Relaxed point defects in MgMoO4 (P2/c)

Each is one defect in a periodic cell, named by the atoms that it adds and removes. Nearby atoms may have rearranged, and its site needn't be the most stable one. Unless it was free, the lattice is the bulk crystal's, which may come from another functional.

One interstitial P atom (Mg16Mo16O64P, charge +1, atomic moments summing to 1.9 μB), loosely relaxed in r2SCAN:
97
Lattice="9.3801 -5.7002 0.0075 -9.3801 -5.7002 -0.0075 0.0024 -5.7002 -9.7688" pbc="T T T"
O 1.323 -14.861 -9.456
O 1.333 -9.137 -9.477
O -3.358 -14.85 -9.447
O -3.526 -12.056 -9.377
O -3.413 -9.123 -9.38
O 1.145 -12.074 -9.307
O 1.146 -6.371 -9.276
O 5.828 -12.09 -9.242
Mo -2.304 -13.137 -8.666
Mg -4.712 -10.426 -8.585
Mg 4.662 -10.379 -8.558
Mg 0.028 -16.126 -8.518
Mo 2.347 -13.126 -8.548
Mg 0.034 -10.378 -8.537
Mo 2.347 -7.469 -8.547
Mo -2.381 -7.438 -8.438
O -1.131 -12.091 -7.855
O -5.83 -12.072 -7.83
O 3.55 -12.076 -7.789
O -1.272 -14.823 -7.725
O -1.327 -9.15 -7.655
O -1.157 -6.356 -7.729
O -6.009 -9.162 -7.647
O 3.362 -9.137 -7.618
O 6.023 -7.916 -7.077
O 1.349 -13.62 -7.037
O -3.363 -7.909 -6.954
O 1.333 -7.927 -7.024
O -3.565 -10.754 -6.89
O 1.141 -10.702 -6.858
O 5.788 -10.672 -6.855
O 1.125 -4.981 -6.784
Mo 6.951 -9.477 -6.289
Mo -2.352 -9.687 -6.166
Mg -0.011 -12.412 -6.127
Mo -6.985 -9.607 -6.144
Mo 2.324 -9.609 -6.116
Mg -0.01 -6.719 -6.064
Mg 4.661 -6.684 -6.13
Mg -4.663 -6.612 -6.041
O -1.139 -10.772 -5.395
O -5.823 -10.695 -5.359
O 3.517 -10.707 -5.366
O -1.297 -8.004 -5.192
O 7.97 -7.956 -5.217
O -5.968 -7.915 -5.182
O 3.39 -7.944 -5.15
O -1.326 -4.968 -5.075
O -3.362 -9.28 -4.601
O -8.001 -9.089 -4.625
O 1.326 -9.149 -4.597
O 1.146 -12.086 -4.424
O 6.076 -9.45 -4.365
O 5.809 -6.474 -4.4
O 1.15 -6.39 -4.412
O -3.369 -6.176 -4.319
Mg 0.017 -10.433 -3.713
Mo -2.344 -7.808 -3.666
Mo -7.042 -7.472 -3.688
Mo 7.035 -7.498 -3.66
P -2.344 -4.995 -3.668
Mg 0.271 -4.687 -3.714
Mg -4.703 -10.434 -3.621
Mg 4.422 -10.386 -3.612
Mo 2.354 -7.471 -3.646
O -1.318 -6.175 -3.016
O -1.384 -3.75 -2.961
O -1.117 -12.173 -2.928
O -5.838 -6.39 -2.923
O 3.547 -6.387 -2.902
O -1.326 -9.281 -2.732
O -6.013 -9.149 -2.737
O 3.312 -9.089 -2.71
O -3.36 -4.967 -2.26
O 1.28 -7.913 -2.153
O 1.303 -2.244 -2.176
O -3.393 -8.004 -2.142
O 6.102 -7.956 -2.103
O 1.135 -10.695 -1.974
O 1.175 -5.006 -1.959
O 5.831 -5.072 -1.931
Mg -4.68 -6.72 -1.27
Mg -0.024 -6.611 -1.292
Mo -2.335 -9.688 -1.168
Mo 2.298 -9.607 -1.19
Mg 4.703 -6.712 -1.199
Mo 2.37 -3.909 -1.21
Mg 0.031 -0.984 -1.198
Mo -2.258 -3.778 -1.038
O -5.813 -4.982 -0.55
O -1.095 -4.973 -0.469
O 3.551 -5.002 -0.467
O -1.123 -10.756 -0.443
O -1.325 -7.908 -0.383
O 3.343 -7.92 -0.29
O -1.331 -2.217 -0.251
O 3.359 -2.228 -0.303

One interstitial P atom (Mg16Mo16O64P, charge +3, atomic moments summing to 1.9 μB), loosely relaxed in r2SCAN:
97
Lattice="9.3801 -5.7002 0.0075 -9.3801 -5.7002 -0.0075 0.0024 -5.7002 -9.7688" pbc="T T T"
O 1.326 -14.855 -9.46
O 1.341 -9.144 -9.482
O -3.324 -14.873 -9.44
O -3.533 -12.057 -9.366
O -3.437 -9.182 -9.414
O 1.135 -12.073 -9.296
O 5.853 -12.105 -9.268
O 1.151 -6.394 -9.284
Mo -2.327 -13.129 -8.667
Mg 0.086 -16.156 -8.55
Mg -4.763 -10.442 -8.557
Mg 0.056 -10.389 -8.552
Mo 2.347 -13.128 -8.547
Mg 4.64 -10.39 -8.544
Mo 2.351 -7.484 -8.549
Mo -2.366 -7.429 -8.44
O -5.829 -12.092 -7.824
O -1.163 -12.116 -7.826
O 3.559 -12.073 -7.798
O -1.24 -14.9 -7.68
O -1.357 -9.176 -7.656
O -1.15 -6.362 -7.739
O -6.013 -9.154 -7.642
O 3.36 -9.143 -7.614
O 1.345 -13.627 -7.041
O -3.353 -7.894 -6.97
O 1.328 -7.942 -7.034
O 6.029 -7.946 -7.03
O -3.547 -10.74 -6.88
O 5.829 -10.666 -6.852
O 1.121 -10.705 -6.85
O 1.124 -4.995 -6.79
Mo 7.002 -9.474 -6.306
Mo -2.333 -9.691 -6.151
Mg 0.023 -12.422 -6.113
Mo -7 -9.609 -6.144
Mo 2.313 -9.616 -6.115
Mg 0.032 -6.727 -6.067
Mg 4.637 -6.692 -6.108
Mg -4.69 -6.621 -6.052
O -1.16 -10.75 -5.372
O -5.829 -10.7 -5.375
O 3.514 -10.712 -5.383
O -1.302 -7.99 -5.187
O -5.976 -7.918 -5.18
O 7.971 -7.947 -5.219
O 3.379 -7.955 -5.145
O -1.341 -4.936 -5.087
O -3.38 -9.234 -4.616
O -8.01 -9.083 -4.633
O 1.32 -9.147 -4.599
O 1.143 -12.077 -4.416
O 6.074 -9.437 -4.386
O 5.815 -6.461 -4.398
O 1.145 -6.383 -4.404
O -3.365 -6.161 -4.311
Mg -4.732 -10.419 -3.656
Mg 0.044 -10.419 -3.678
Mo -2.346 -7.771 -3.668
Mo -7.041 -7.464 -3.691
Mo 7.035 -7.484 -3.658
P -2.349 -4.967 -3.665
Mg 0.282 -4.673 -3.694
Mg 4.407 -10.37 -3.633
Mo 2.352 -7.463 -3.643
O -1.325 -6.159 -3.03
O -1.386 -3.738 -2.951
O -1.122 -12.161 -2.93
O -5.835 -6.382 -2.933
O 3.549 -6.377 -2.911
O -1.308 -9.234 -2.716
O -6.008 -9.147 -2.737
O 3.318 -9.082 -2.702
O -3.357 -4.939 -2.255
O 1.285 -7.916 -2.154
O 1.313 -2.255 -2.181
O -3.383 -7.989 -2.143
O 6.1 -7.945 -2.104
O 1.138 -10.7 -1.957
O 5.852 -5.048 -1.952
O 1.179 -5.011 -1.946
Mg -4.718 -6.72 -1.272
Mg 0.002 -6.619 -1.282
Mo -2.353 -9.691 -1.183
Mo 2.31 -9.609 -1.189
Mg 4.67 -6.723 -1.211
Mo 2.38 -3.917 -1.213
Mg 0.052 -0.996 -1.217
Mo -2.297 -3.776 -1.025
O -1.141 -10.739 -0.453
O -5.812 -4.993 -0.543
O -1.13 -4.972 -0.472
O 3.571 -5.006 -0.477
O -1.335 -7.893 -0.36
O 3.344 -7.926 -0.285
O -1.334 -2.24 -0.283
O 3.371 -2.242 -0.295

One interstitial P atom (Mg16Mo16O64P, charge +5), loosely relaxed in r2SCAN:
97
Lattice="9.3801 -5.7002 0.0075 -9.3801 -5.7002 -0.0075 0.0024 -5.7002 -9.7688" pbc="T T T"
O -3.333 -14.859 -9.496
O 1.381 -14.945 -9.465
O -3.442 -9.186 -9.469
O 1.323 -9.132 -9.444
O -3.526 -12.083 -9.296
O 1.141 -12.119 -9.288
O 5.825 -12.087 -9.261
O 1.157 -6.359 -9.283
Mo -2.329 -13.164 -8.591
Mg 4.724 -10.414 -8.601
Mo 2.353 -7.45 -8.58
Mg 0.003 -16.122 -8.549
Mo 2.335 -13.163 -8.507
Mg -4.717 -10.415 -8.497
Mg 0.003 -10.365 -8.549
Mo -2.347 -7.45 -8.52
O -5.818 -12.087 -7.838
O -1.134 -12.119 -7.81
O 3.534 -12.083 -7.803
O -1.15 -6.36 -7.817
O -1.317 -9.132 -7.653
O -1.375 -14.945 -7.633
O -6.041 -9.158 -7.611
O 3.448 -9.187 -7.629
O 1.309 -13.63 -7.043
O -3.345 -7.951 -7.047
O 1.454 -7.924 -6.961
O 6.035 -7.934 -6.984
O 1.184 -10.686 -6.869
O -3.51 -10.713 -6.847
O 5.775 -10.731 -6.821
O 1.104 -4.993 -6.814
Mo 2.429 -9.639 -6.22
Mo 6.936 -9.574 -6.214
Mg -0.016 -6.711 -6.185
Mg 4.729 -6.594 -6.19
Mg 0.07 -12.322 -6.14
Mo -7.044 -9.635 -6.087
Mo -2.305 -9.633 -6.112
Mg -4.703 -6.807 -6.127
O -1.108 -10.724 -5.366
O 3.509 -10.71 -5.352
O -5.849 -10.729 -5.345
O -1.315 -4.828 -5.271
O -1.331 -13.557 -5.194
O -6.052 -7.967 -5.172
O -1.276 -7.943 -5.185
O 3.625 -7.917 -5.004
O -3.314 -9.203 -4.613
O -8.09 -9.142 -4.59
O 1.396 -9.036 -4.575
O -3.537 -6.48 -4.457
O 1.154 -12.053 -4.399
O 5.724 -9.106 -4.41
O 1.058 -6.297 -4.442
O 5.696 -6.718 -4.318
Mg 0.047 -10.351 -3.679
Mg -4.688 -10.323 -3.669
P 4.693 -7.992 -3.661
Mo -7.078 -7.49 -3.665
Mo -2.298 -7.491 -3.672
Mo 2.026 -7.527 -3.716
Mg -4.688 -5.035 -3.668
Mg -0.041 -4.652 -3.651
Mo 7.359 -7.527 -3.604
O 3.688 -6.718 -3.005
O -1.053 -11.996 -2.887
O 3.66 -9.106 -2.914
O -5.839 -6.48 -2.881
O -1.149 -6.353 -2.932
O -1.391 -3.336 -2.754
O -6.064 -9.204 -2.724
O -1.286 -9.142 -2.748
O 5.761 -7.918 -2.318
O -3.324 -7.966 -2.165
O 1.32 -10.526 -2.059
O 1.335 -7.857 -2.134
O 1.28 -2.244 -2.145
O -3.504 -5.01 -1.977
O 1.111 -5.024 -1.962
O 5.852 -5.028 -1.985
Mo -2.332 -9.635 -1.251
Mg -4.673 -6.807 -1.21
Mg -0.067 -6.622 -1.189
Mo 2.309 -3.932 -1.215
Mo 2.448 -9.573 -1.108
Mg 4.655 -6.595 -1.133
Mo -2.425 -3.939 -1.108
Mg 0.021 -1.011 -1.145
O -1.1 -10.694 -0.515
O -5.77 -5.03 -0.508
O -1.181 -4.986 -0.459
O 3.514 -5.014 -0.482
O -1.45 -2.224 -0.369
O -1.305 -7.93 -0.286
O 3.349 -7.933 -0.338
O 3.349 -2.251 -0.284

One interstitial P atom (Mg16Mo16O64P, charge +2, atomic moments summing to 0.9 μB), loosely relaxed in r2SCAN:
97
Lattice="9.3801 -5.7002 0.0075 -9.3801 -5.7002 -0.0075 0.0024 -5.7002 -9.7688" pbc="T T T"
O -3.346 -14.87 -9.479
O 1.321 -14.86 -9.457
O 1.339 -9.137 -9.482
O -3.517 -12.067 -9.367
O -3.402 -9.124 -9.366
O 1.148 -12.071 -9.305
O 5.823 -12.073 -9.261
O 1.144 -6.374 -9.274
Mo -2.278 -13.126 -8.657
Mg -4.712 -10.423 -8.581
Mg 4.645 -10.38 -8.552
Mg 0.028 -16.123 -8.522
Mo 2.348 -13.129 -8.548
Mg 0.05 -10.38 -8.543
Mo 2.347 -7.464 -8.548
Mo -2.407 -7.426 -8.446
O -5.829 -12.075 -7.831
O -1.126 -12.073 -7.836
O 3.548 -12.072 -7.791
O -1.283 -14.825 -7.737
O -1.167 -6.367 -7.738
O -6.006 -9.16 -7.646
O -1.339 -9.17 -7.624
O 3.356 -9.137 -7.614
O 6.028 -7.919 -7.088
O 1.35 -13.625 -7.04
O 1.332 -7.925 -7.028
O -3.539 -10.742 -6.882
O 5.786 -10.678 -6.861
O -3.358 -7.904 -6.947
O 1.131 -10.701 -6.849
O 1.12 -4.982 -6.788
Mo 6.946 -9.484 -6.293
Mg 0.007 -12.428 -6.118
Mo -2.325 -9.692 -6.149
Mo -6.99 -9.609 -6.148
Mo 2.319 -9.611 -6.113
Mg -0.002 -6.711 -6.07
Mg 4.66 -6.697 -6.131
Mg -4.681 -6.617 -6.05
O -1.156 -10.763 -5.364
O -5.825 -10.704 -5.376
O 3.512 -10.706 -5.367
O -1.289 -8.008 -5.177
O 7.969 -7.956 -5.214
O -5.974 -7.915 -5.181
O 3.386 -7.949 -5.149
O -1.333 -4.972 -5.073
O -3.38 -9.25 -4.615
O -8.001 -9.086 -4.628
O 1.324 -9.15 -4.596
O 1.145 -12.081 -4.419
O 6.074 -9.456 -4.368
O 5.813 -6.473 -4.404
O 1.148 -6.393 -4.411
O -3.367 -6.189 -4.318
Mg -4.727 -10.429 -3.654
Mg 0.039 -10.428 -3.681
Mo -2.345 -7.784 -3.667
Mo -7.042 -7.468 -3.688
Mo 7.036 -7.497 -3.66
P -2.344 -4.987 -3.666
Mg 0.275 -4.683 -3.716
Mg 4.417 -10.382 -3.61
Mo 2.355 -7.468 -3.646
O -1.321 -6.188 -3.017
O -1.382 -3.755 -2.958
O -1.122 -12.173 -2.924
O -5.836 -6.392 -2.923
O 3.549 -6.381 -2.908
O -1.308 -9.25 -2.719
O -6.011 -9.15 -2.738
O 3.312 -9.087 -2.706
O -3.353 -4.972 -2.262
O -3.399 -8.008 -2.157
O 1.287 -7.915 -2.152
O 1.307 -2.248 -2.178
O 6.104 -7.956 -2.105
O 1.136 -10.703 -1.957
O 5.848 -5.062 -1.962
O 1.18 -5.005 -1.959
Mg -4.686 -6.71 -1.263
Mg -0.006 -6.616 -1.284
Mo -2.362 -9.692 -1.185
Mo 2.302 -9.609 -1.186
Mg 4.685 -6.728 -1.209
Mo 2.375 -3.911 -1.214
Mg 0.032 -0.996 -1.196
Mo -2.253 -3.782 -1.033
O -1.15 -10.743 -0.451
O -5.808 -4.982 -0.545
O -1.094 -4.978 -0.466
O 3.561 -5.001 -0.477
O -1.33 -7.904 -0.388
O 3.343 -7.925 -0.287
O 3.361 -2.226 -0.299
O -1.335 -2.22 -0.238

One interstitial P atom (Mg16Mo16O64P, charge +4, atomic moments summing to 0.9 μB), loosely relaxed in r2SCAN:
97
Lattice="9.3801 -5.7002 0.0075 -9.3801 -5.7002 -0.0075 0.0024 -5.7002 -9.7688" pbc="T T T"
O -3.333 -14.859 -9.493
O 1.373 -14.934 -9.474
O -3.416 -9.176 -9.478
O 1.321 -9.137 -9.454
O -3.531 -12.071 -9.311
O 1.148 -12.118 -9.282
O 5.825 -12.075 -9.255
O 1.159 -6.367 -9.276
Mo -2.342 -13.158 -8.597
Mg 4.722 -10.397 -8.572
Mo 2.358 -7.457 -8.569
Mg 0.004 -16.12 -8.55
Mo 2.348 -13.159 -8.502
Mg -4.715 -10.396 -8.527
Mg 0.003 -10.377 -8.549
Mo -2.351 -7.456 -8.531
O -5.818 -12.076 -7.845
O -1.142 -12.119 -7.816
O 3.538 -12.072 -7.789
O -1.152 -6.367 -7.823
O -1.366 -14.935 -7.625
O -6.041 -9.158 -7.613
O 3.422 -9.177 -7.62
O -1.315 -9.137 -7.644
O 1.311 -13.634 -7.038
O -3.35 -7.948 -7.048
O 1.438 -7.922 -6.965
O 6.019 -7.926 -7.02
O -3.52 -10.705 -6.86
O 1.165 -10.704 -6.866
O 5.784 -10.694 -6.798
O 1.101 -4.994 -6.821
Mo 2.401 -9.655 -6.198
Mo 6.966 -9.544 -6.183
Mg -0.031 -6.717 -6.188
Mg 4.732 -6.596 -6.198
Mg 0.03 -12.36 -6.129
Mo -7.049 -9.635 -6.092
Mo -2.313 -9.636 -6.11
Mg -4.695 -6.781 -6.122
O -5.858 -10.734 -5.351
O -1.122 -10.73 -5.361
O 3.512 -10.721 -5.356
O -1.309 -4.854 -5.271
O -1.357 -13.585 -5.211
O -6.042 -7.969 -5.178
O -1.293 -7.948 -5.185
O 3.615 -7.905 -5.005
O -3.326 -9.211 -4.608
O -8.083 -9.148 -4.588
O 1.383 -9.068 -4.593
O 1.013 -6.29 -4.456
O 1.161 -12.067 -4.411
O 5.717 -9.093 -4.408
O -3.54 -6.475 -4.447
O 5.675 -6.707 -4.341
Mo 2.027 -7.501 -3.757
Mg -4.688 -10.371 -3.669
Mg 0.052 -10.351 -3.679
P 4.693 -7.964 -3.66
Mo -7.069 -7.495 -3.673
Mo -2.307 -7.497 -3.664
Mg -4.687 -5.013 -3.669
Mo 7.356 -7.496 -3.558
Mg -0.048 -4.651 -3.65
O 3.708 -6.706 -2.984
O -1.008 -11.988 -2.872
O 3.669 -9.094 -2.914
O -5.835 -6.475 -2.891
O -1.157 -6.367 -2.92
O -6.051 -9.212 -2.729
O -1.292 -9.147 -2.749
O -1.378 -3.368 -2.737
O 5.769 -7.906 -2.315
O -3.334 -7.968 -2.159
O 1.314 -10.553 -2.059
O 1.359 -7.883 -2.116
O 1.297 -2.249 -2.145
O -3.507 -5.02 -1.974
O 1.125 -5.03 -1.967
O 5.861 -5.032 -1.978
Mo -2.326 -9.636 -1.246
Mg -4.681 -6.781 -1.215
Mg -0.027 -6.66 -1.2
Mo 2.317 -3.936 -1.218
Mo 2.419 -9.544 -1.14
Mg 4.653 -6.596 -1.126
Mo -2.396 -3.955 -1.131
Mg 0.035 -1.018 -1.141
O -1.097 -10.694 -0.507
O -5.78 -4.993 -0.531
O -1.162 -5.004 -0.463
O 3.523 -5.006 -0.47
O -1.433 -2.223 -0.364
O -1.307 -7.934 -0.292
O 3.365 -7.925 -0.303
O 3.354 -2.248 -0.283

One interstitial Co atom (CoMg16Mo16O64, charge +3), loosely relaxed in r2SCAN:
97
Lattice="9.3801 -5.7002 0.0075 -9.3801 -5.7002 -0.0075 0.0024 -5.7002 -9.7688" pbc="T T T"
O -3.354 -14.858 -9.491
O 1.39 -14.906 -9.476
O -3.412 -9.18 -9.472
O 1.326 -9.142 -9.456
O -3.528 -12.097 -9.283
O 1.135 -12.099 -9.293
O 5.831 -12.091 -9.269
O 1.152 -6.359 -9.278
Mo -2.325 -13.172 -8.555
Mg 4.713 -10.418 -8.587
Mo 2.343 -7.453 -8.569
Mg 0.003 -16.073 -8.549
Mo 2.331 -13.172 -8.543
Mg -4.705 -10.419 -8.511
Mg 0.003 -10.372 -8.549
Mo -2.336 -7.451 -8.53
O -5.824 -12.092 -7.83
O -1.129 -12.099 -7.806
O 3.536 -12.097 -7.816
O -1.144 -6.36 -7.821
O -1.384 -14.906 -7.622
O -6.02 -9.158 -7.616
O 3.418 -9.181 -7.627
O -1.32 -9.143 -7.642
O 1.318 -13.634 -7.051
O -3.343 -7.949 -7.043
O 1.401 -7.919 -6.992
O 6.033 -7.94 -6.987
O -3.52 -10.716 -6.846
O 1.177 -10.672 -6.844
O 5.791 -10.746 -6.842
O 1.127 -4.99 -6.835
Mo 2.417 -9.612 -6.176
Mg -0.027 -6.679 -6.162
Mg 4.713 -6.632 -6.16
Mg 0.066 -12.339 -6.134
Mo -7.032 -9.627 -6.103
Mo -2.317 -9.634 -6.109
Mo 6.944 -9.618 -6.149
Mg -4.7 -6.78 -6.137
O -5.837 -10.715 -5.358
O -1.118 -10.719 -5.361
O 3.527 -10.698 -5.351
O -1.228 -4.92 -5.338
O -1.284 -13.597 -5.186
O -6.039 -7.951 -5.18
O -1.295 -7.941 -5.184
O 3.47 -7.903 -5.115
O -3.33 -9.2 -4.604
O -8.07 -9.144 -4.596
O 1.357 -9.066 -4.566
O 5.887 -9.187 -4.523
O 1.161 -12.058 -4.397
O 5.796 -6.602 -4.359
O -3.547 -6.464 -4.447
O 1.07 -6.307 -4.436
Mg 4.692 -10.662 -3.662
Mg -4.688 -10.387 -3.668
Mg 0.036 -10.356 -3.665
Co 4.692 -7.961 -3.661
Mo -7.062 -7.489 -3.668
Mo -2.314 -7.49 -3.67
Mo 2.072 -7.515 -3.7
Mg -0.032 -4.656 -3.664
Mo 7.313 -7.514 -3.622
O 3.588 -6.601 -2.964
O -1.065 -12.008 -2.893
O -5.829 -6.465 -2.891
O -1.157 -6.358 -2.934
O 3.496 -9.186 -2.799
O -1.353 -3.366 -2.763
O -6.047 -9.201 -2.733
O -1.306 -9.144 -2.742
O -3.336 -7.95 -2.156
O 5.915 -7.903 -2.207
O 1.287 -7.895 -2.143
O 1.3 -2.242 -2.146
O 1.232 -10.62 -1.991
O -3.523 -4.998 -1.978
O 1.121 -5.019 -1.967
O 5.841 -5.015 -1.972
Mo -2.344 -9.628 -1.234
Mo 2.44 -9.618 -1.173
Mg -4.676 -6.78 -1.2
Mg -0.063 -6.639 -1.195
Mg 4.669 -6.633 -1.162
Mo -2.414 -3.911 -1.153
Mo 2.321 -3.933 -1.219
Mg 0.032 -0.979 -1.167
O -1.122 -10.69 -0.494
O -5.787 -5.045 -0.487
O -1.173 -4.972 -0.485
O 3.524 -5.016 -0.483
O -1.313 -7.934 -0.278
O 3.351 -7.94 -0.335
O -1.396 -2.219 -0.338
O 3.347 -2.249 -0.287

One interstitial Co atom (CoMg16Mo16O64, charge +1, atomic moments summing to 2 μB), loosely relaxed in r2SCAN:
97
Lattice="9.3801 -5.7002 0.0075 -9.3801 -5.7002 -0.0075 0.0024 -5.7002 -9.7688" pbc="T T T"
O -3.347 -14.868 -9.468
O 1.318 -14.844 -9.468
O -3.381 -9.182 -9.477
O 1.339 -9.146 -9.475
O -3.553 -12.087 -9.301
O 1.14 -12.073 -9.284
O 5.852 -12.103 -9.286
O 1.147 -6.387 -9.295
Mg 0.025 -16.115 -8.554
Mo -2.355 -13.167 -8.572
Mg 0.011 -10.385 -8.56
Mo 2.347 -13.147 -8.547
Mg -4.71 -10.413 -8.549
Mg 4.685 -10.382 -8.535
Mo -2.332 -7.467 -8.532
Mo 2.348 -7.466 -8.548
O -5.832 -12.086 -7.809
O -1.157 -12.106 -7.811
O 3.555 -12.072 -7.813
O -1.132 -6.389 -7.804
O -1.303 -14.883 -7.626
O -1.337 -9.168 -7.634
O -6.003 -9.143 -7.635
O 3.354 -9.145 -7.62
O 1.341 -13.625 -7.037
O 6.029 -7.957 -7.02
O -3.354 -7.929 -7.039
O 1.327 -7.924 -7.033
O -3.546 -10.712 -6.854
O 1.117 -10.695 -6.861
O 5.845 -10.688 -6.84
O 1.16 -4.992 -6.849
Mg -0.002 -12.404 -6.116
Mo -7.005 -9.616 -6.132
Mo -2.346 -9.636 -6.117
Mo 2.312 -9.614 -6.12
Mo 7.05 -9.599 -6.142
Mg -4.709 -6.701 -6.124
Mg 0.019 -6.694 -6.09
Mg 4.681 -6.712 -6.106
O -5.823 -10.7 -5.372
O -1.155 -10.711 -5.363
O 3.503 -10.721 -5.4
O -1.11 -5.017 -5.337
O 3.376 -7.952 -5.159
O -6.016 -7.929 -5.187
O -1.321 -7.941 -5.18
O 8.017 -7.947 -5.187
O -3.365 -9.161 -4.603
O 1.322 -9.153 -4.598
O -8.026 -9.13 -4.618
O 5.992 -9.217 -4.516
O -3.606 -6.401 -4.451
O 1.13 -12.085 -4.416
O 1.181 -6.384 -4.414
O 5.829 -6.403 -4.407
Mg -4.694 -10.388 -3.665
Mg 0.006 -10.389 -3.669
Mg 4.48 -10.393 -3.676
Mo -7.054 -7.469 -3.685
Mo -2.345 -7.538 -3.668
Mo 7.033 -7.458 -3.659
Co -2.343 -5.078 -3.674
Mo 2.368 -7.47 -3.649
Mg 0.213 -4.695 -3.649
O -1.138 -12.104 -2.923
O -5.867 -6.383 -2.92
O -1.083 -6.397 -2.889
O 3.563 -6.384 -2.911
O -1.3 -3.516 -2.804
O -6.011 -9.152 -2.736
O -1.32 -9.16 -2.73
O 3.337 -9.13 -2.717
O -3.367 -7.938 -2.155
O 1.318 -2.252 -2.167
O 1.329 -7.928 -2.146
O 6.053 -7.943 -2.131
O 1.134 -10.7 -1.962
O -3.574 -5.012 -2.001
O 5.848 -5.007 -1.964
O 1.189 -5.021 -1.926
Mo -2.338 -9.634 -1.216
Mo 2.316 -9.616 -1.202
Mg -4.706 -6.691 -1.244
Mg 0.019 -6.702 -1.211
Mg 4.693 -6.7 -1.209
Mo -2.355 -3.901 -1.182
Mo 2.379 -3.913 -1.205
Mg 0.01 -1.014 -1.222
O -1.141 -10.714 -0.48
O -5.847 -4.992 -0.486
O -1.154 -4.993 -0.484
O 3.576 -4.994 -0.464
O -1.334 -7.93 -0.296
O 3.352 -7.924 -0.289
O -1.337 -2.259 -0.308
O 3.366 -2.224 -0.293

One interstitial Co atom (CoMg16Mo16O64, charge -1, atomic moments summing to 3.9 μB), loosely relaxed in r2SCAN:
97
Lattice="9.3801 -5.7002 0.0075 -9.3801 -5.7002 -0.0075 0.0024 -5.7002 -9.7688" pbc="T T T"
O -3.351 -14.858 -9.483
O 1.308 -14.847 -9.452
O 1.352 -9.146 -9.478
O -3.412 -9.131 -9.406
O -3.545 -12.083 -9.289
O 1.152 -12.07 -9.293
O 5.812 -12.069 -9.276
O 1.144 -6.387 -9.29
Mo -2.326 -13.168 -8.583
Mg -4.685 -10.415 -8.554
Mg -0.002 -10.386 -8.565
Mo 2.357 -7.465 -8.551
Mg -0.001 -16.125 -8.546
Mo 2.341 -13.151 -8.548
Mg 4.701 -10.383 -8.529
Mo -2.39 -7.461 -8.512
O -5.82 -12.082 -7.807
O -1.128 -12.079 -7.823
O 3.536 -12.071 -7.808
O -1.138 -6.403 -7.81
O -1.291 -14.853 -7.67
O -1.334 -9.164 -7.61
O -6.001 -9.149 -7.637
O 3.351 -9.145 -7.629
O 1.342 -13.624 -7.029
O 6.028 -7.958 -7.045
O -3.376 -7.935 -6.998
O 1.33 -7.915 -7.028
O 1.118 -10.69 -6.86
O 1.174 -4.989 -6.856
O -3.546 -10.715 -6.844
O 5.802 -10.714 -6.836
Mo 7.024 -9.578 -6.172
Mg -0.016 -12.397 -6.126
Mo -6.996 -9.619 -6.132
Mo -2.341 -9.638 -6.108
Mo 2.313 -9.602 -6.114
Mg -4.709 -6.668 -6.123
Mg -0.009 -6.679 -6.091
Mg 4.705 -6.721 -6.1
O -5.816 -10.703 -5.373
O -1.148 -10.717 -5.358
O 3.496 -10.707 -5.372
O -1.087 -5.021 -5.376
O -1.325 -7.96 -5.187
O -6.017 -7.922 -5.198
O 3.368 -7.948 -5.168
O 8.026 -7.936 -5.202
O -3.367 -9.182 -4.59
O 1.312 -9.155 -4.586
O -8.013 -9.134 -4.614
O 5.981 -9.223 -4.524
O 1.133 -12.092 -4.422
O -3.643 -6.436 -4.445
O 1.181 -6.381 -4.419
O 5.832 -6.431 -4.397
Mg -4.678 -10.426 -3.665
Mg -0.003 -10.414 -3.661
Mo -7.05 -7.47 -3.686
Mo -2.351 -7.539 -3.667
Co -2.354 -5.139 -3.711
Mg 0.173 -4.697 -3.684
Mg 4.515 -10.388 -3.635
Mo 2.362 -7.475 -3.644
Mo 7.054 -7.508 -3.649
O -1.123 -12.111 -2.924
O -5.875 -6.384 -2.918
O -1.06 -6.416 -2.909
O 3.565 -6.386 -2.908
O -1.321 -3.531 -2.877
O -6 -9.153 -2.754
O -1.316 -9.173 -2.735
O 3.319 -9.132 -2.717
O 1.321 -2.245 -2.165
O -3.365 -7.952 -2.146
O 1.32 -7.923 -2.133
O 6.057 -7.929 -2.117
O 1.125 -10.708 -1.954
O -3.584 -5.01 -2
O 1.203 -5.003 -1.956
O 5.841 -5.009 -1.96
Mo -2.339 -9.634 -1.219
Mo 2.306 -9.614 -1.194
Mg 0.005 -6.675 -1.22
Mg 4.704 -6.701 -1.208
Mg -4.659 -6.64 -1.247
Mo 2.387 -3.906 -1.217
Mg -0.011 -1.015 -1.212
Mo -2.304 -3.863 -1.12
O -1.142 -10.721 -0.478
O -5.863 -4.987 -0.475
O -1.085 -5.012 -0.504
O 3.577 -4.989 -0.466
O -6.004 -7.908 -0.317
O -1.319 -7.94 -0.323
O 3.342 -7.922 -0.292
O -1.335 -2.252 -0.259
